Relaxed surfaces of Sr10As6O25 (P-6)

Miller indices refer to the conventional cell with roughly a = 10.0 Å, c = 7.4 Å. A slab's termination, or an adsorbate's site, needn't be the most stable one. Unless it was free, the lattice is the bulk crystal's, which may come from another functional.

A (0001) slab (12 As, 50 O and 20 Sr atoms), relaxed in r2SCAN with the first 33 atoms held:
82
Lattice="10.0786 0 0 -5.0393 8.7283 0 0 0 30.2356" pbc="T T F"
O 0 0 13.296
As 3.969 0.287 13.296
O 5.446 1.11 13.296
Sr 1.121 2.024 13.296
As 7.845 3.293 13.296
O 3.278 3.457 13.296
O 6.395 4.161 13.296
O -0.867 4.284 13.296
As 3.304 5.147 13.296
O 1.762 5.836 13.296
Sr -3.847 6.746 13.296
O -0.896 7.337 13.296
Sr 2.726 8.687 13.296
O 3.138 0.811 14.673
O 7.807 2.312 14.673
O 4.172 5.605 14.673
Sr 5.039 2.909 15.126
Sr 0 5.819 15.109
O 0.747 2.871 15.67
O -2.926 6.646 15.67
O 2.179 7.94 15.67
Sr 2.739 0.111 17.001
O 6.018 1.387 17.001
Sr 8.613 2.317 17.001
O 3.232 2.823 17.001
As 1.641 3.397 17.001
O 5.868 4.518 17.001
O -1.446 4.753 17.001
O 1.646 5.099 17.001
As -2.917 5.608 17.001
Sr 3.766 6.301 17.001
O -0.2 7.604 17.001
As 1.277 8.451 17.001
Sr 0 5.819 8.031
O 0.502 3.288 8.137
O -2.443 6.649 8.137
O 1.94 7.519 8.137
O 6.211 1.322 9.336
O 3.078 2.688 9.336
O 5.828 4.718 9.336
As 1.533 3.326 9.49
As -2.925 5.738 9.49
As 1.392 8.393 9.49
Sr 2.819 0.181 9.693
Sr 8.512 2.351 9.693
Sr 3.787 6.197 9.693
O -1.526 4.806 9.834
O 1.64 5.004 9.834
O -0.115 7.647 9.834
O 0.704 2.484 10.702
O -3.241 6.876 10.702
O 2.536 8.096 10.702
Sr 5.039 2.909 11.384
Sr 0 5.819 11.609
O 3.174 0.842 11.903
O 7.762 2.328 11.903
O 4.182 5.559 11.903
O 0.739 2.826 18.292
O -2.961 6.676 18.292
O 2.223 7.955 18.292
Sr 5.039 2.909 18.87
Sr 0 5.819 19.201
O 3.129 0.92 19.263
O 7.717 2.25 19.263
O 4.272 5.558 19.263
O 0 0 20.458
Sr 1.105 2.027 20.636
Sr -3.836 6.758 20.636
Sr 2.731 8.671 20.636
As 3.852 0.329 20.694
O 5.407 1.024 20.671
As 7.868 3.172 20.694
O 3.222 3.534 20.671
O -0.738 3.977 20.68
O 6.488 4.171 20.671
As 3.398 5.228 20.694
O 1.964 6.101 20.68
O -1.226 7.379 20.68
O 3.099 1.025 22.034
O 7.642 2.172 22.034
O 4.377 5.532 22.034
Sr 5.039 2.909 22.327

A (0001) slab (12 As, 50 O and 20 Sr atoms), relaxed in r2SCAN with the first 33 atoms held:
82
Lattice="10.0786 0 0 -5.0393 8.7283 0 0 0 29.6744" pbc="T T F"
O 0 0 12.735
As 3.969 0.287 12.735
O 5.446 1.11 12.735
Sr 1.121 2.024 12.735
As 7.845 3.293 12.735
O 3.278 3.457 12.735
O 6.395 4.161 12.735
O -0.867 4.284 12.735
As 3.304 5.147 12.735
O 1.762 5.836 12.735
Sr -3.847 6.746 12.735
O -0.896 7.337 12.735
Sr 2.726 8.687 12.735
O 3.138 0.811 14.112
O 7.807 2.312 14.112
O 4.172 5.605 14.112
Sr 0 5.819 14.548
Sr 5.039 2.909 14.565
O 0.747 2.871 15.109
O -2.926 6.646 15.109
O 2.179 7.94 15.109
Sr 2.739 0.111 16.44
O 6.018 1.387 16.44
Sr 8.613 2.317 16.44
O 3.232 2.823 16.44
As 1.641 3.397 16.44
O 5.868 4.518 16.44
O -1.446 4.753 16.44
O 1.646 5.099 16.44
As -2.917 5.608 16.44
Sr 3.766 6.301 16.44
O -0.2 7.604 16.44
As 1.277 8.451 16.44
O 0.825 2.166 8.125
O -3.576 6.931 8.125
O 2.751 8.359 8.125
O -1.66 4.764 8.807
O 1.744 4.908 8.807
O -0.083 7.784 8.807
Sr 2.779 0.151 8.974
Sr 8.558 2.331 8.974
Sr 3.781 6.246 8.974
As 1.639 3.256 9.136
As -3.039 5.681 9.136
As 1.4 8.52 9.136
O 6.208 1.45 9.28
O 3.191 2.627 9.28
O 5.719 4.651 9.28
O 0.683 3.19 10.557
Sr 0 5.819 10.606
O -2.619 6.542 10.557
O 1.935 7.725 10.557
Sr 5.039 2.909 10.79
O 3.034 0.775 11.431
O 7.891 2.24 11.431
O 4.193 5.714 11.431
O 0.755 2.934 17.817
O -2.876 6.607 17.817
O 2.121 7.916 17.817
Sr 5.039 2.909 18.216
Sr 0 5.819 18.243
O 3.06 0.733 18.868
O 7.914 2.283 18.868
O 4.144 5.712 18.868
Sr 1.124 1.987 20.026
Sr -3.88 6.761 20.026
Sr 2.756 8.708 20.026
O 0 0 20.054
O 5.439 1.047 20.136
O 3.227 3.495 20.136
O 6.452 4.186 20.136
As 3.913 0.312 20.261
As 7.852 3.233 20.261
As 3.353 5.184 20.261
O -0.791 4.168 20.384
O 1.826 5.959 20.384
O -1.034 7.33 20.384
O 3.201 0.995 21.626
O 7.616 2.275 21.626
O 4.301 5.458 21.626
Sr 5.039 2.909 21.832
Sr 0 5.819 21.885

A (10-11) slab (12 As, 50 O and 20 Sr atoms), relaxed in r2SCAN with the first 37 atoms held:
82
Lattice="10.0786 0 0 5.0393 11.449 0 0 0 27.706" pbc="T T F"
As 7.161 6.673 11.572
O 5.446 0.846 11.659
O 7.807 2.654 11.93
Sr 5.039 3.402 11.889
O 11.724 6.285 11.901
O 7.152 8.325 11.915
O 8.632 6.021 12.125
As 3.969 0.219 12.191
O 10.826 3.725 12.329
O 5.868 5.842 12.278
O 0 0 12.377
Sr 12.805 11.417 12.404
O 3.138 1.509 12.902
Sr 10.079 8.058 12.878
As 11.72 4.988 13.003
O 4.172 8.177 13.349
O 9.183 10.388 13.278
O 3.232 4.55 13.374
Sr 8.613 4.164 13.702
Sr 6.232 9.938 13.66
O 11.841 9.244 14.249
O 6.018 3.455 14.303
O 10.826 5.447 14.358
O 7.218 0.935 14.697
Sr 5.039 5.829 14.747
As 13.382 8.719 14.694
Sr 2.739 2.482 15.13
O 6.395 7.967 15.333
O 9.212 8.061 15.253
As 6.316 2.186 15.381
O 14.251 9.959 15.448
O 7.807 5.667 15.479
O 7.152 11.398 15.535
Sr 10.079 10.404 15.642
O 3.278 7.431 15.788
O 4.84 1.54 15.929
As 7.845 7.306 15.894
O 4.309 3.522 7.676
Sr 6.041 5.044 8.349
O 11.833 4.346 8.66
O 10.345 10.016 8.854
As 3.303 3.886 8.995
O 12.431 7.959 9.001
Sr 5.276 0.985 9.195
O 6.545 3.2 9.63
O 9.363 3.085 9.673
As 11.216 8.835 9.729
Sr 8.008 9.13 9.699
O 4.165 5.136 9.845
O 7.098 6.641 9.848
O 7.726 0.814 9.856
O 3.382 2.537 10.034
Sr 10.226 5.335 10.114
O 9.89 7.796 10.15
As 7.945 2.426 10.263
O 8.138 11.203 10.795
Sr 3.674 7.329 11.125
Sr 1.14 1.582 11.165
O 11.817 9.329 11.233
O 3.301 4.417 16.484
O 7.356 2.719 16.619
Sr 8.748 0.348 16.92
Sr 11.433 6.263 16.932
O 5.497 5.801 17.183
As 7.168 11.388 17.232
O 11.064 8.722 17.525
O 2.301 1.589 17.606
O 7.589 7.546 17.555
Sr 4.985 8.297 17.554
O 11.503 11.393 17.64
O 8.58 10.614 17.775
Sr 7.646 4.854 17.915
As 4.177 4.958 17.86
O 5.77 10.719 17.851
O 9.652 5.893 18.405
Sr 4.639 1.351 18.511
As 11.74 9.93 18.529
O 3.257 6.126 18.622
O 13.407 9.828 18.593
O 4.881 3.725 18.768
Sr 9.294 8.086 19.109
O 10.833 9.981 19.928

A (10-10) slab (12 As, 50 O and 20 Sr atoms), relaxed in r2SCAN with the first 41 atoms held:
82
Lattice="7.4092 0 0 0 10.0786 0 0 0 32.568" pbc="T T F"
Sr 3.705 1.274 12.151
O 0 3.277 12.616
Sr 1.813 5.039 12.633
Sr 5.596 5.039 12.633
O 1.377 0.867 12.847
O 6.032 0.867 12.847
As 3.705 7.957 12.844
As 0 1.735 13.305
O 3.705 3.393 13.353
O 3.705 6.486 13.699
O 3.705 9.25 13.934
O 0 5.906 14.168
O 0 8.723 14.291
O 0 1.762 14.995
As 3.705 3.398 15.055
As 0 7.273 15.159
Sr 1.83 0 15.543
Sr 5.579 0 15.543
O 3.705 1.807 15.629
O 2.374 4.292 15.581
O 5.035 4.292 15.581
Sr 3.705 6.505 16.135
O 1.377 7.311 16.14
O 6.032 7.311 16.14
Sr 0 3.919 16.428
O 3.705 9.1 17.065
O 0 9.672 17.342
O 1.377 1.901 17.641
O 6.032 1.901 17.641
As 0 1.07 18.165
Sr 3.705 2.3 18.341
O 0 5.039 18.452
Sr 0 7.352 18.494
As 3.705 8.802 18.73
O 2.374 7.899 19.241
O 5.035 7.899 19.241
O 3.705 0.2 19.576
O 0 0.896 19.844
Sr 0 3.847 20.434
O 2.374 2.926 20.535
O 5.035 2.926 20.535
Sr 0 8.932 7.983
O 3.705 4.507 8.524
O 0 4.602 8.647
O 1.322 7.114 8.839
O 6.087 7.114 8.839
As 0 6.108 9.324
Sr 3.705 6.948 9.573
O 0 0.172 9.679
Sr 0 2.527 9.999
As 3.705 3.799 10.017
O 2.377 2.87 10.524
O 5.033 2.87 10.524
O 0 6.012 11.028
O 3.705 5.167 11.083
Sr 0 8.879 11.721
O 2.369 7.958 11.808
O 5.04 7.958 11.808
Sr 3.705 6.328 20.784
O 0 8.327 21.373
Sr 1.796 10.06 21.469
Sr 5.613 10.06 21.469
As 3.705 2.893 21.552
O 1.378 5.938 21.588
O 6.031 5.938 21.588
O 3.705 8.371 22.006
As 0 6.81 22.079
O 3.705 1.452 22.436
O 3.705 4.209 22.628
O 0 1.079 22.9
O 0 3.8 23.032
As 3.705 8.381 23.723
O 0 6.704 23.771
As 0 2.364 23.969
Sr 1.85 5.093 23.96
Sr 5.559 5.093 23.96
O 3.705 6.747 24.227
O 2.363 9.292 24.168
O 5.046 9.292 24.168
Sr 3.705 1.219 24.815
O 1.452 2.547 24.859
O 5.957 2.547 24.859

A (11-21) slab (18 As, 75 O and 30 Sr atoms), relaxed in r2SCAN with the first 67 atoms held:
123
Lattice="12.509 0 0 0.3283 12.5046 0 0 0 30.3287" pbc="T T F"
O 9.187 7.012 11.99
O 11.611 2.033 12.18
O 7.733 4.304 12.161
O 6.397 7.332 12.235
Sr 11.753 7.387 12.236
As 7.905 8.088 12.237
Sr 7.703 11.565 12.245
As 11.439 10.741 12.38
O 4.685 0.555 12.547
O 7.727 1.546 12.548
O 5.418 10.344 12.542
O 0.446 11.487 12.467
As 4.232 11.564 12.538
O 10.197 11.876 12.524
As 11.672 3.54 12.936
O 4.389 4.275 13.265
O 3.374 7.647 13.322
Sr 1.168 0.983 13.446
O 11.418 9.573 13.601
O 0.678 3.568 13.677
O 7.973 8.867 13.732
O 3.191 11.351 13.854
Sr 8.79 5.328 14.136
Sr 5.349 2.385 14.191
O 10.482 3.575 14.152
Sr 9.523 1.153 14.284
Sr 2.525 5.227 14.251
Sr 5.402 8.651 14.295
Sr 1.412 9.499 14.294
O 0.656 7.015 14.385
O 8.079 11.908 14.722
O 10.49 6.99 14.779
O 2.875 1.668 15.085
O 11.969 1.044 15.183
O 7.497 3.295 15.218
Sr 9.68 9.487 15.519
As 11.975 7.067 15.585
O 6.131 10.333 15.94
O 5.48 0.512 15.975
O 3.311 9.103 16.034
As 6.978 11.796 15.997
O 1.066 11.287 16.157
O 3.49 6.307 16.347
O 12.121 8.579 16.328
Sr 11.764 3.335 16.412
O 10.785 11.607 16.402
Sr 3.633 11.662 16.402
As 12.293 12.363 16.404
As 2.99 2.511 16.546
O 4.506 3.257 16.634
O 9.478 2.114 16.709
As 8.292 3.335 16.705
O 1.748 3.646 16.691
O 9.073 4.83 16.714
O 12.116 5.821 16.715
As 3.551 7.814 17.103
O 8.777 8.55 17.432
O 7.763 11.922 17.489
Sr 5.557 5.258 17.613
O 2.969 1.343 17.768
O 5.066 7.843 17.844
O 12.033 0.637 17.898
O 7.251 3.122 18.021
O 2.362 7.85 18.319
Sr 0.669 9.603 18.303
Sr 9.738 6.66 18.358
Sr 6.914 9.502 18.418
O 6.166 0.6 8.113
O 7.475 10.342 8.171
As 7.244 11.843 8.895
Sr 9.981 10.234 9.1
O 11.83 11.709 9.192
O 8.711 12.165 9.726
Sr 4.635 1.118 10.044
Sr 10.413 1.042 10.237
O 8.712 2.67 10.16
Sr 5.658 9.22 10.207
Sr 1.146 10.67 10.199
O 6.159 11.576 10.219
O 3.822 7.707 10.549
O 5.993 2.846 10.794
O 7.934 9.286 11.023
O 11.343 9.712 11.028
O 3.324 11.619 11.09
As 7.612 2.823 11.382
Sr 5.371 5.2 11.522
O 1.927 6.001 11.725
O 1.469 8.715 11.72
As 2.669 7.487 11.774
O 11.387 4.89 12.014
Sr 9.531 0.396 18.351
Sr 5.335 1.304 18.447
Sr 1.405 5.419 18.513
O 5.042 11.365 18.585
O 2.331 11.306 18.85
O 12.125 3.37 19.008
O 7.248 5.913 19.31
O 3.922 5.362 19.359
Sr 1.362 1.291 19.523
As 3.789 11.354 19.766
O 11.848 6.727 19.867
O 9.804 4.624 20.005
O 9.986 1.984 20.225
O 5.19 3.129 20.175
As 10.948 3.386 20.219
O 2.307 3.457 20.334
Sr 7.577 3.727 20.439
Sr 3.929 7.71 20.44
O 3.489 0.384 20.461
As 3.872 4.129 20.538
O 9.002 7.605 20.598
As 7.479 6.878 20.717
O 0.513 9.08 20.72
O 6.301 8.049 20.783
O 3.954 10.046 20.765
O 1.803 6.57 20.87
As 0.348 7.461 21.025
O 11.683 3.76 21.713
O 7.648 5.714 21.956
Sr 10.203 6.029 21.979
O 3.854 4.771 22.083
Sr 1.381 4.738 22.353
O 12.352 6.922 22.568
